Relaxed structures: I-4 ZnGa2Te4(100) on F-43m CdS(100)

1 cell of ZnGa2Te4(100) on 4 of CdS(100), with [010] along [001]; the film is strained by −0.8% and −1.9% in the plane and +1.4% along its normal. The learned potential PET-MAD placed the film on the substrate, for up to three pairs of terminations. DFT then relaxed up to 6 Å on each side of the interface, with the rest of the substrate held and the rest of the film rigid, and the same atoms of each slab alone.

The interface (32 Cd, 16 Ga, 32 S, 32 Te and 8 Zn atoms), relaxed in r2SCAN+rVV10:
120
Lattice="4.1451 4.1451 0 -8.2902 8.2902 0 0 0 61.44" pbc="T T F"
S 1.972 4.136 6.653
S -2.173 8.281 6.653
Cd 2.097 2.537 8.412
Cd 2.101 5.748 8.4
Cd -2.048 6.682 8.412
Cd -2.044 9.894 8.4
S 0.008 2.068 9.815
S -4.137 6.213 9.815
S 0.016 6.221 9.811
S -4.129 10.366 9.811
Cd -4.126 4.144 11.288
Cd -0.021 4.146 11.283
Cd -8.271 8.289 11.288
Cd -4.167 8.291 11.283
S -2.072 4.145 12.741
S 2.072 4.145 12.741
S -6.218 8.29 12.741
S -2.072 8.29 12.741
Cd -2.072 2.072 14.207
Cd 2.072 2.072 14.207
Cd -6.218 6.218 14.207
Cd -2.072 6.218 14.207
S 0 2.072 15.672
S -4.145 6.218 15.672
S 0 6.218 15.672
S -4.145 10.363 15.672
Cd 0 0 17.137
Cd -4.145 4.145 17.137
Cd 0 4.145 17.137
Cd -4.145 8.29 17.137
S -2.072 4.145 18.603
S 2.072 4.145 18.603
S -6.218 8.29 18.603
S -2.072 8.29 18.603
Cd -2.072 2.072 20.069
Cd 2.072 2.072 20.069
Cd -6.218 6.218 20.069
Cd -2.072 6.218 20.069
S 0 2.072 21.534
S -4.145 6.218 21.534
S 0 6.218 21.534
S -4.145 10.363 21.534
Cd 0 0 23
Cd -4.145 4.145 23
Cd 0 4.145 23
Cd -4.145 8.29 23
S -2.072 4.145 24.465
S 2.072 4.145 24.465
S -6.218 8.29 24.465
S -2.072 8.29 24.465
Cd -1.968 2.077 25.92
Cd -2.077 6.217 25.904
Cd -6.215 10.362 25.932
Cd -2.18 10.36 25.929
S 0.043 6.167 27.301
S -4.186 6.25 27.303
S 0.045 2.039 27.453
S -4.196 10.396 27.457
Cd -0.046 8.278 28.647
Cd 0.306 4.16 28.824
Cd -4.47 8.255 28.84
Cd -8.255 8.284 29.045
Te -2.018 4.108 30.44
Te -2.153 8.353 30.45
S 2.123 4.149 30.534
S -6.267 8.368 30.523
Zn -6.215 6.527 31.834
Ga 2.078 5.969 31.858
Ga -2.072 6.252 32.001
Te 0.172 2.026 33.206
Te -4.321 10.385 33.237
Te -4.199 6.093 33.493
Te 0.064 6.337 33.49
Zn -0.012 4.077 34.859
Ga -4.142 8.333 34.857
Ga -4.148 12.428 34.856
Te -2.225 4.134 36.286
Te -1.935 8.296 36.272
Te 2.076 4.002 36.475
Te -6.215 8.435 36.453
Zn -6.22 6.224 37.892
Ga -2.078 6.22 37.881
Ga 2.074 6.215 37.888
Te 0.138 2.079 39.303
Te -4.298 10.352 39.318
Te -4.141 6.075 39.507
Te 0.003 6.362 39.485
Ga 4.139 4.148 40.912
Zn -0.003 4.151 40.924
Ga -4.144 8.287 40.919
Te -2.225 4.134 42.349
Te -1.935 8.296 42.335
Te 2.076 4.002 42.538
Te -6.215 8.435 42.516
Ga -2.078 6.22 43.944
Zn -6.22 6.224 43.955
Ga 2.074 6.215 43.95
Te 0.138 2.079 45.366
Te -4.298 10.352 45.38
Te 0.003 6.362 45.547
Te -4.141 6.075 45.569
Ga 4.139 4.148 46.975
Zn -0.003 4.151 46.986
Ga -4.144 8.287 46.982
Te -2.225 4.134 48.411
Te -1.935 8.296 48.397
Te 2.076 4.002 48.601
Te -6.215 8.435 48.579
Ga -2.066 2.081 50.019
Zn -6.2 6.204 50.017
Ga -2.062 6.218 49.998
Te 0.152 1.956 51.404
Te -4.282 10.492 51.412
Te -0.006 6.373 51.632
Te -4.11 6.045 51.67
Ga -4.71 8.336 52.691
Zn 0.587 4.093 52.765
Ga 4.069 4.182 53.278
Te -6.195 8.169 54.707
Te 2.039 4.278 54.799

The strained slab of I-4 ZnGa2Te4(100) alone (16 Ga, 32 Te and 8 Zn atoms), relaxed in r2SCAN+rVV10:
56
Lattice="4.1451 4.1451 0 -8.2902 8.2902 0 0 0 38.4" pbc="T T F"
Te -2.244 8.325 6.837
Te -1.943 4.117 6.935
Ga -2.116 6.295 8.346
Ga -2.141 2.639 8.944
Zn -2.003 9.783 8.861
Te 0.162 2.033 9.958
Te -4.3 10.368 9.997
Te -4.022 6.065 10.236
Te -0.137 6.344 10.216
Zn 0.018 4.124 11.623
Ga -4.159 8.283 11.609
Ga -4.148 12.422 11.626
Te -2.226 4.135 13.05
Te -1.936 8.297 13.036
Te 2.076 4.003 13.239
Te -6.216 8.436 13.217
Ga -2.079 6.221 14.645
Zn -6.221 6.224 14.656
Ga 2.073 6.215 14.651
Te 0.137 2.079 16.067
Te -4.298 10.353 16.081
Te 0.002 6.363 16.248
Te -4.142 6.076 16.27
Ga 4.139 4.149 17.676
Zn -0.003 4.152 17.687
Ga -4.145 8.288 17.683
Te -2.226 4.135 19.112
Te -1.936 8.297 19.098
Te 2.076 4.003 19.302
Te -6.216 8.436 19.279
Zn -6.221 6.224 20.718
Ga -2.079 6.221 20.707
Ga 2.073 6.215 20.714
Te 0.137 2.079 22.13
Te -4.298 10.353 22.144
Te -4.142 6.076 22.333
Te 0.002 6.363 22.311
Ga 4.139 4.149 23.738
Zn -0.003 4.152 23.75
Ga -4.145 8.288 23.745
Te -2.226 4.135 25.175
Te -1.936 8.297 25.161
Te -6.216 8.436 25.342
Te 2.076 4.003 25.364
Ga -2.067 2.082 26.782
Zn -6.201 6.205 26.78
Ga -2.063 6.219 26.761
Te 0.152 1.957 28.167
Te -4.283 10.493 28.175
Te -4.111 6.045 28.434
Te -0.007 6.373 28.395
Zn 0.587 4.094 29.529
Ga -4.71 8.337 29.455
Ga 4.068 4.183 30.041
Te -6.195 8.169 31.47
Te 2.038 4.279 31.563

The interface (32 Cd, 16 Ga, 32 S, 32 Te and 8 Zn atoms), relaxed in r2SCAN+rVV10:
120
Lattice="4.1451 4.1451 0 -8.2902 8.2902 0 0 0 61.44" pbc="T T F"
Cd 0.002 8.282 6.744
Cd -4.143 12.427 6.744
S -1.817 4.143 6.945
S 1.823 4.144 6.948
S -5.963 8.288 6.945
S -2.323 8.289 6.948
Cd -2.072 2.071 8.438
Cd -6.217 6.216 8.438
Cd -2.072 6.214 8.435
Cd -6.217 10.359 8.435
S 0.001 2.061 9.921
S -4.144 6.206 9.921
S 0 6.23 9.921
S -4.145 10.375 9.921
Cd 0 0 11.371
Cd -4.145 4.145 11.371
Cd 0 4.145 11.371
Cd -4.145 8.29 11.371
S -2.072 4.145 12.836
S 2.072 4.145 12.836
S -6.218 8.29 12.836
S -2.072 8.29 12.836
Cd -2.072 2.072 14.302
Cd 2.072 2.072 14.302
Cd -6.218 6.218 14.302
Cd -2.072 6.218 14.302
S 0 2.072 15.767
S -4.145 6.218 15.767
S 0 6.218 15.767
S -4.145 10.363 15.767
Cd 0 0 17.233
Cd -4.145 4.145 17.233
Cd 0 4.145 17.233
Cd -4.145 8.29 17.233
S -2.072 4.145 18.698
S 2.072 4.145 18.698
S -6.218 8.29 18.698
S -2.072 8.29 18.698
Cd -2.072 2.072 20.163
Cd 2.072 2.072 20.163
Cd -6.218 6.218 20.163
Cd -2.072 6.218 20.163
S 0 2.072 21.629
S -4.145 6.218 21.629
S 0 6.218 21.629
S -4.145 10.363 21.629
Cd 0 0 23.095
Cd -4.145 4.145 23.095
Cd 0 4.145 23.095
Cd -4.145 8.29 23.095
S -2.065 4.105 24.539
S 2.067 4.172 24.549
S -6.203 8.337 24.574
S -2.092 8.261 24.569
Cd 2.014 2.15 26.047
Cd -2.01 6.14 26.014
Cd -6.22 6.227 25.964
Cd 2.075 6.213 26.073
S -4.151 5.972 27.492
S 0 6.438 27.509
S -4.135 10.622 27.517
S -0.004 1.874 27.56
Cd -4.132 8.295 27.619
Cd -0.051 4.169 28.374
Te 2.544 4.217 30.039
Te -2.495 4.26 30.05
Ga -2.046 2.201 31.51
Ga 2.057 2.712 32.024
Zn -1.936 5.747 32.011
Te -4.25 6.317 33.137
Te -3.936 10.399 33.087
Te -0.066 2.292 33.355
Te 0.18 6.125 33.392
Ga -4.108 4.224 34.739
Zn -8.22 8.342 34.747
Ga -4.1 8.368 34.763
Te -1.884 4.229 36.171
Te 1.971 4.212 36.185
Te -6.163 8.225 36.374
Te -2.019 8.513 36.352
Ga 2.124 2.147 37.786
Ga -2.027 2.153 37.78
Zn -2.024 6.301 37.791
Te -4.247 6.285 39.216
Te -3.957 10.447 39.202
Te 0.053 2.295 39.383
Te 0.054 6.153 39.405
Zn 0.048 0.084 40.822
Ga -4.093 4.22 40.818
Ga -4.1 8.371 40.811
Te -1.884 4.229 42.233
Te 1.971 4.212 42.247
Te -6.163 8.225 42.437
Te -2.019 8.513 42.415
Ga 2.124 2.147 43.849
Ga -2.027 2.153 43.842
Zn -2.024 6.301 43.853
Te -4.247 6.285 45.279
Te -3.957 10.447 45.265
Te 0.053 2.295 45.446
Te 0.054 6.153 45.468
Zn 0.048 0.084 46.885
Ga -4.093 4.22 46.88
Ga -4.1 8.371 46.873
Te -1.884 4.229 48.296
Te 1.971 4.212 48.31
Te -6.163 8.225 48.499
Te -2.019 8.513 48.477
Ga -2.012 2.151 49.896
Ga 2.13 2.159 49.917
Zn -2.004 6.282 49.915
Te -4.231 6.425 51.311
Te -3.942 10.324 51.302
Te 0.045 2.305 51.53
Te 0.086 6.122 51.569
Ga -0.514 8.414 52.59
Zn -7.652 8.316 52.664
Ga -4.171 8.405 53.176
Te -1.999 8.246 54.605
Te -6.201 8.501 54.698
